Relaxed point defects in BaZnP2O7 (P-1)

Each is one defect in a periodic cell, named by the atoms that it adds and removes. Nearby atoms may have rearranged, and its site needn't be the most stable one. Unless it was free, the lattice is the bulk crystal's, which may come from another functional.

One P vacancy (Ba8O56P15Zn8, charge -5), loosely relaxed in r2SCAN:
87
Lattice="4.483 5.651 7.3919 10.6212 -0.0012 -0.0375 5.0975 9.0287 -7.4047" pbc="T T T"
P 6.741 6.865 -5.348
O 5.468 7.714 -5.305
O 8.006 7.713 -5.303
P 12.054 6.751 -5.246
O 10.803 7.713 -5.178
O 13.322 7.666 -5.162
O 6.742 5.795 -4.298
Ba 11.084 10.378 -4.245
Ba 16.416 10.357 -4.22
O 12.011 5.897 -3.964
Ba 4.06 5.98 -3.153
Ba 9.361 6.096 -3.196
O 8.414 10.643 -3.193
O 13.752 10.669 -3.236
O 9.735 8.718 -2.289
O 12.472 8.739 -2.271
O 14.986 8.7 -2.308
O 7.232 8.644 -2.239
P 8.452 9.552 -2.162
P 13.735 9.578 -2.206
O 6.377 4.345 -1.943
O 11.76 4.193 -1.811
O 11.134 11.497 -1.85
O 16.396 11.057 -1.537
P 16.661 12.543 -1.532
O 18.037 13.04 -1.01
P 6.657 5.32 -0.851
O 5.695 6.503 -0.886
Zn 11.12 8.23 -0.85
O 15.565 13.486 -0.852
O 8.111 5.799 -0.752
O 13.327 5.95 -0.806
Zn 5.785 8.542 -0.783
O 13.764 10.321 -0.779
P 11.354 12.53 -0.814
O 12.737 13.174 -0.811
O 10.26 13.621 -0.811
O 10.858 6.265 -0.734
O 8.494 10.249 -0.726
O 3.695 2.833 -0.632
O 9.087 2.861 -0.551
P 11.986 5.119 -0.637
O 6.405 4.495 0.515
O 9.493 8.38 0.541
O 14.79 8.496 0.542
O 9.856 0.799 0.621
O 4.596 0.854 0.608
O 12.291 8.892 0.604
P 13.665 9.548 0.624
O 11.203 11.785 0.607
P 3.546 1.987 0.725
O 12.004 4.481 0.717
P 8.41 9.465 0.686
Zn 14.04 13.44 0.679
Zn 18.999 13.458 0.658
O 2.13 1.411 0.752
O 7.431 1.469 0.759
P 8.874 1.979 0.761
Zn 9.286 6.218 0.792
O 7.026 8.839 0.752
O 16.523 11.576 0.917
Zn 13.788 6.569 0.957
O 13.856 10.515 1.737
O 8.708 10.447 1.762
O 3.855 2.886 1.862
O 9.226 2.864 1.896
O 4.864 5.85 1.939
P 6.218 5.182 1.957
O 7.3 6.211 2.141
O 10.057 6.157 2.435
O 13.261 7.023 2.658
O 6.297 4.057 2.967
Ba 11.094 8.329 3.056
Ba 16.133 8.616 3.098
Ba 13.841 4.814 3.755
Ba 8.864 4.644 3.938
O 8.173 8.911 4.269
O 11.487 3.918 4.366
O 13.556 9.108 4.456
O 7.022 6.879 5.202
O 14.846 7.085 5.21
O 9.533 7.047 5.251
O 12.337 7.008 5.306
P 8.219 7.822 5.294
P 13.56 7.914 5.348
Zn 10.864 6.448 6.596
Zn 5.546 6.54 6.597

One P vacancy (Ba8O56P15Zn8, charge -4, atomic moments summing to 0.8 μB), loosely relaxed in r2SCAN:
87
Lattice="4.483 5.651 7.3919 10.6212 -0.0012 -0.0375 5.0975 9.0287 -7.4047" pbc="T T T"
P 6.723 6.87 -5.361
O 5.451 7.724 -5.313
O 7.991 7.709 -5.303
P 12.044 6.789 -5.225
O 10.783 7.735 -5.19
O 13.301 7.719 -5.171
O 6.712 5.792 -4.316
Ba 11.129 10.374 -4.267
Ba 16.454 10.375 -4.246
O 12.008 5.993 -3.906
Ba 9.332 6.098 -3.182
O 8.462 10.675 -3.169
O 13.78 10.704 -3.2
Ba 4.04 6.033 -3.134
O 7.271 8.661 -2.263
O 9.774 8.725 -2.289
O 15.011 8.726 -2.295
O 12.505 8.751 -2.255
P 8.493 9.562 -2.159
P 13.759 9.601 -2.18
O 11.701 4.221 -1.906
O 6.334 4.339 -1.892
O 11.139 11.517 -1.873
O 16.416 11.046 -1.514
P 16.689 12.529 -1.519
O 18.062 13.013 -0.979
O 5.679 6.542 -0.905
Zn 11.141 8.219 -0.853
O 15.584 13.468 -0.856
P 6.613 5.339 -0.821
O 13.308 5.834 -0.769
Zn 5.8 8.58 -0.815
P 11.355 12.548 -0.832
O 12.75 13.17 -0.821
O 10.274 13.649 -0.847
P 11.929 5.056 -0.663
O 8.079 5.772 -0.726
O 10.848 6.257 -0.727
O 8.533 10.231 -0.706
O 13.785 10.313 -0.737
O 3.704 2.821 -0.648
O 9.084 2.882 -0.608
O 9.863 0.847 0.607
O 4.619 0.857 0.598
O 11.831 4.313 0.623
O 6.286 4.582 0.57
O 9.48 8.326 0.557
O 14.715 8.426 0.59
O 12.245 8.917 0.636
O 11.184 11.803 0.588
O 2.153 1.383 0.737
O 7.43 1.5 0.722
P 3.558 1.98 0.711
P 8.869 2.02 0.726
O 7.017 8.817 0.717
P 8.411 9.427 0.686
P 13.637 9.532 0.655
Zn 14.026 13.452 0.678
Zn 18.993 13.513 0.673
Zn 9.332 6.204 0.757
Zn 13.853 6.519 0.945
O 16.522 11.539 0.989
O 3.857 2.891 1.844
O 8.696 10.372 1.8
O 13.861 10.483 1.776
O 9.188 2.915 1.867
P 6.252 5.278 2.018
O 4.962 6.094 2.084
O 7.474 6.157 2.137
O 10.194 6.131 2.408
O 12.879 6.645 2.527
O 6.246 4.15 3.028
Ba 11.035 8.456 3.108
Ba 16.252 8.825 3.072
Ba 14.015 4.665 3.88
Ba 8.89 4.568 3.998
O 8.205 8.917 4.263
O 13.517 9.021 4.333
O 11.547 3.898 4.377
O 7.009 6.896 5.175
O 9.521 7.016 5.214
O 14.833 7.069 5.159
O 12.328 6.979 5.29
P 8.22 7.815 5.28
P 13.545 7.887 5.312
Zn 10.86 6.438 6.583
Zn 5.539 6.58 6.575

One Zn vacancy (Ba16O112P32Zn15, charge -2), relaxed in r2SCAN:
175
Lattice="-9.7935 -5.6504 -7.3732 1.0407 -14.6809 -0.0248 -11.4488 5.6528 7.4482" pbc="T T T"
O -9.444 -19.335 -6.698
O -9.948 -12.009 -6.693
Zn -10.315 -13.99 -6.604
Zn -10.819 -6.636 -6.583
O -10.235 -17.214 -5.587
O -10.696 -9.896 -5.549
P -7.657 -15.188 -5.299
P -8.174 -7.867 -5.304
O -11.735 -14.268 -5.184
O -8.937 -14.347 -5.199
O -6.416 -14.307 -5.223
O -9.448 -7.027 -5.208
O -6.932 -6.996 -5.247
O -12.238 -6.903 -5.17
O -7.649 -16.281 -4.269
O -8.165 -8.956 -4.265
O -12.965 -16.236 -4.217
Ba -13.784 -11.657 -4.2
Ba -8.481 -11.703 -4.175
O -13.428 -8.894 -4.191
Ba -8.98 -4.47 -4.055
Ba -14.313 -4.347 -4.148
Ba -10.346 -16.01 -3.165
Ba -5.067 -16.002 -3.193
O -11.19 -11.4 -3.115
O -5.872 -11.416 -3.14
Ba -10.815 -8.562 -3.093
Ba -5.673 -8.559 -3.116
O -11.808 -3.998 -3.072
O -6.356 -4.031 -3.1
O -7.496 -6.166 -2.413
O -10.528 -6.029 -2.386
O -12.443 -13.367 -2.166
O -7.107 -13.395 -2.19
O -4.59 -13.351 -2.206
O -15.227 -13.33 -2.167
O -9.92 -13.343 -2.177
O -15.78 -6.014 -2.155
O -13.041 -5.994 -2.186
O -5.018 -5.941 -2.196
P -16.513 -12.499 -2.081
P -11.196 -12.497 -2.086
P -5.869 -12.51 -2.109
P -17.046 -5.165 -2.056
P -11.737 -5.185 -2.125
P -6.381 -5.211 -2.139
O -3.303 -10.469 -1.802
O -14.009 -10.424 -1.796
O -14.513 -3.071 -1.751
O -3.794 -3.094 -1.79
O -9.183 -2.992 -1.828
O -8.51 -10.621 -1.727
Zn -3.223 -13.691 -0.788
Zn -8.537 -13.636 -0.769
O -1.614 -8.88 -0.769
O -12.305 -8.844 -0.761
O -2.118 -1.5 -0.754
Zn -13.868 -13.661 -0.749
O -5.848 -11.819 -0.657
O -0.564 -11.801 -0.691
P -8.371 -9.574 -0.668
P -18.97 -9.462 -0.705
P -3.029 -9.467 -0.741
P -13.695 -9.449 -0.718
O -17.563 -8.868 -0.732
O -6.989 -8.904 -0.698
O -14.762 -8.321 -0.65
O -4.079 -8.337 -0.71
Zn -14.381 -6.335 -0.75
Zn -3.759 -6.336 -0.735
O -6.48 -4.557 -0.673
O -1.051 -4.453 -0.666
P -19.482 -2.135 -0.696
P -14.191 -2.106 -0.672
P -8.865 -2.081 -0.707
P -3.518 -2.113 -0.714
O -18.07 -1.55 -0.723
O -12.775 -1.531 -0.708
O -7.448 -1.506 -0.729
O -4.59 -0.995 -0.664
O -16.514 -11.796 -0.634
O -11.189 -11.797 -0.637
O -9.528 -8.596 -0.645
O -11.658 -4.554 -0.646
O -17.032 -4.462 -0.609
O -15.235 -0.958 -0.621
O -9.912 -0.939 -0.612
O -15.603 -13.688 0.724
O -10.291 -13.699 0.71
O -4.953 -13.725 0.683
O -2.12 -13.159 0.749
P -6.004 -12.587 0.745
P -0.714 -12.558 0.722
O -19.12 -10.231 0.701
O -13.84 -10.229 0.682
O -3.181 -10.217 0.676
Zn -11.032 -8.324 0.708
O -5.395 -6.353 0.69
P -1.204 -5.215 0.743
O -19.641 -2.915 0.701
O -14.357 -2.856 0.735
O -9.015 -2.871 0.684
O -3.649 -2.869 0.695
O -18.067 -13.157 0.814
O -12.758 -13.152 0.789
O -7.415 -13.174 0.774
P -16.664 -12.557 0.777
P -11.347 -12.567 0.766
O -8.433 -10.334 0.768
Zn -16.44 -8.345 0.811
Zn -5.919 -8.268 0.807
O -16.145 -6.36 0.751
O -18.599 -5.802 0.833
O -2.608 -5.808 0.777
O -13.38 -5.696 0.785
P -17.186 -5.218 0.805
P -11.918 -5.212 0.793
P -6.516 -5.247 0.786
Zn -16.968 -0.993 0.82
Zn -11.655 -1.012 0.827
Zn -6.324 -1.034 0.808
O -10.977 -6.391 0.959
O -7.833 -5.889 1.021
O -16.365 -11.571 1.844
O -5.702 -11.624 1.833
O -6.073 -4.191 1.76
O -11.655 -4.139 1.8
O -11.051 -11.601 1.851
O -16.891 -4.238 1.88
P -13.789 -9.523 2.13
P -3.184 -9.497 2.113
P -9.004 -2.185 2.133
P -3.662 -2.16 2.141
P -8.47 -9.585 2.179
O -15.063 -8.672 2.236
O -12.528 -8.685 2.185
O -4.466 -8.668 2.195
P -14.336 -2.154 2.181
O -13.09 -1.279 2.249
O -10.284 -1.347 2.244
O -7.762 -1.305 2.222
O -4.96 -1.347 2.227
O -9.75 -8.755 2.253
O -7.223 -8.715 2.278
O -15.612 -1.311 2.263
Ba -9.32 -6.081 3.123
O -8.471 -10.66 3.24
O -13.803 -10.621 3.165
Ba -14.635 -6.014 3.219
O -8.993 -3.285 3.159
O -14.334 -3.239 3.221
Ba -9.834 1.293 3.221
Ba -15.145 1.299 3.276
Ba -11.211 -10.31 4.209
Ba -5.868 -10.326 4.212
Ba -11.718 -3.001 4.229
Ba -6.394 -3.015 4.189
O -12.042 -5.755 4.282
O -6.723 -5.76 4.257
O -12.542 1.583 4.303
O -7.254 1.583 4.287
O -13.259 -7.739 5.236
O -10.743 -7.687 5.227
O -7.952 -7.737 5.225
O -8.501 -0.38 5.235
O -11.242 -0.342 5.232
P -12.023 -6.851 5.312
O -13.755 -0.398 5.279
P -12.526 0.489 5.337
O -9.476 -4.782 5.587
O -9.991 2.533 5.609
Zn -9.373 -8.031 6.644
O -10.232 -2.677 6.734
Zn -9.896 -0.695 6.663
O -10.734 4.659 6.736

One Ba vacancy (Ba15O112P32Zn16, charge -2), relaxed in r2SCAN:
175
Lattice="-9.7935 -5.6504 -7.3732 1.0407 -14.6809 -0.0248 -11.4488 5.6528 7.4482" pbc="T T T"
O -9.485 -19.265 -6.791
O -9.981 -12.015 -6.714
Zn -10.326 -14.01 -6.588
Zn -10.818 -6.521 -6.497
O -10.327 -17.097 -5.693
O -10.751 -9.925 -5.552
P -7.645 -15.092 -5.277
P -8.2 -7.853 -5.282
O -11.746 -14.259 -5.175
O -8.932 -14.26 -5.221
O -6.412 -14.195 -5.238
O -9.496 -7.077 -5.18
O -6.928 -7.029 -5.202
O -12.286 -6.917 -5.134
O -8.177 -8.969 -4.259
O -12.946 -16.266 -4.208
O -7.634 -16.126 -4.202
Ba -13.775 -11.708 -4.169
Ba -8.5 -11.695 -4.186
O -13.483 -8.927 -4.201
Ba -14.286 -4.36 -4.172
Ba -10.165 -16.23 -3.192
Ba -5.154 -16.104 -3.189
Ba -10.861 -8.605 -3.172
Ba -5.63 -8.602 -3.187
O -11.182 -11.425 -3.115
O -5.895 -11.415 -3.134
O -11.807 -4.128 -3.102
O -6.317 -4.101 -3.138
O -15.239 -13.35 -2.176
O -9.941 -13.383 -2.166
O -7.146 -13.373 -2.176
O -4.62 -13.36 -2.201
O -5.055 -6.01 -2.198
O -12.477 -13.343 -2.148
P -16.511 -12.495 -2.074
P -11.202 -12.52 -2.08
P -5.892 -12.513 -2.104
O -7.532 -6.163 -2.146
O -12.981 -6.099 -2.138
O -10.483 -6.076 -2.11
O -15.752 -6.004 -2.148
P -17.026 -5.161 -2.06
P -11.732 -5.213 -2.078
P -6.371 -5.197 -2.131
O -13.933 -10.44 -1.774
O -8.642 -10.43 -1.782
O -3.324 -10.445 -1.803
O -14.493 -3.089 -1.766
O -3.758 -3.079 -1.785
O -9.191 -3.085 -1.717
Zn -8.562 -13.687 -0.761
Zn -3.219 -13.701 -0.822
O -0.623 -11.761 -0.772
O -1.635 -8.865 -0.758
Zn -3.746 -6.352 -0.781
Zn -9.022 -6.288 -0.838
Zn -13.885 -13.664 -0.723
Zn -19.205 -13.622 -0.661
O -5.871 -11.808 -0.658
P -18.958 -9.46 -0.683
P -13.638 -9.468 -0.691
P -8.342 -9.455 -0.701
P -3.041 -9.467 -0.722
O -17.55 -8.862 -0.733
O -12.23 -8.877 -0.72
O -6.919 -8.901 -0.726
O -4.097 -8.335 -0.673
Zn -14.369 -6.349 -0.727
O -6.371 -4.478 -0.67
O -1.085 -4.457 -0.676
P -19.491 -2.094 -0.68
P -14.171 -2.111 -0.697
P -3.517 -2.096 -0.7
O -18.069 -1.527 -0.71
O -12.755 -1.542 -0.726
O -7.465 -1.529 -0.676
O -2.124 -1.474 -0.687
O -4.605 -0.991 -0.662
O -16.459 -11.782 -0.643
O -11.172 -11.804 -0.634
O -14.701 -8.339 -0.64
O -9.377 -8.308 -0.644
O -17.015 -4.454 -0.614
O -11.738 -4.485 -0.631
P -8.875 -2.128 -0.643
O -15.217 -0.97 -0.639
O -9.919 -0.975 -0.556
O -15.573 -13.677 0.728
O -10.287 -13.69 0.741
O -4.987 -13.7 0.708
O -2.149 -13.129 0.709
P -0.746 -12.499 0.664
O -19.097 -10.181 0.74
O -13.794 -10.231 0.713
O -8.506 -10.225 0.704
O -3.191 -10.22 0.686
O -16.114 -6.363 0.717
O -5.498 -6.362 0.722
P -6.551 -5.22 0.735
P -1.241 -5.232 0.726
O -19.644 -2.892 0.702
O -14.335 -2.877 0.713
O -3.692 -2.873 0.701
O -18.034 -13.131 0.786
O -12.748 -13.14 0.805
O -7.451 -13.143 0.775
P -11.339 -12.552 0.778
P -6.036 -12.563 0.751
P -16.651 -12.544 0.781
Zn -16.432 -8.354 0.814
Zn -11.129 -8.319 0.811
Zn -5.82 -8.34 0.803
O -10.821 -6.345 0.778
O -18.579 -5.807 0.82
O -13.287 -5.81 0.833
O -7.965 -5.805 0.76
O -2.652 -5.821 0.75
P -17.167 -5.227 0.788
P -11.876 -5.214 0.788
O -9.013 -2.88 0.777
Zn -11.653 -0.999 0.82
Zn -6.36 -0.996 0.832
Zn -17.014 -0.957 0.853
O -5.749 -11.577 1.823
O -16.303 -11.548 1.828
O -11.588 -4.205 1.841
O -6.271 -4.237 1.816
O -11.043 -11.568 1.851
O -16.858 -4.269 1.878
P -8.491 -9.517 2.146
P -3.166 -9.52 2.139
P -3.704 -2.175 2.145
P -13.793 -9.523 2.161
O -15.07 -8.683 2.24
O -9.772 -8.684 2.242
O -4.464 -8.7 2.232
O -12.548 -8.65 2.232
O -7.252 -8.636 2.217
P -14.33 -2.172 2.155
P -9.018 -2.161 2.207
O -5.004 -1.365 2.237
O -15.604 -1.33 2.245
O -13.082 -1.301 2.235
O -10.306 -1.336 2.292
O -7.782 -1.275 2.282
O -13.786 -10.613 3.197
O -8.477 -10.61 3.179
Ba -14.66 -6.038 3.23
Ba -9.299 -6.041 3.209
O -14.329 -3.263 3.194
O -9.009 -3.251 3.247
Ba -9.832 1.311 3.235
Ba -15.163 1.307 3.255
Ba -5.873 -10.332 4.231
O -12.042 -5.772 4.207
Ba -6.391 -3.001 4.235
Ba -11.206 -10.319 4.275
O -6.703 -5.756 4.253
Ba -11.745 -2.991 4.252
O -12.541 1.582 4.293
O -7.237 1.582 4.278
O -13.267 -7.744 5.18
O -10.742 -7.669 5.198
O -7.972 -7.698 5.224
O -8.48 -0.378 5.241
O -11.237 -0.33 5.237
P -12.033 -6.85 5.262
O -13.75 -0.412 5.251
P -12.528 0.489 5.327
O -9.46 -4.809 5.633
O -9.998 2.595 5.597
O -10.225 -2.678 6.713
Zn -9.889 -0.702 6.662
O -10.734 4.7 6.748
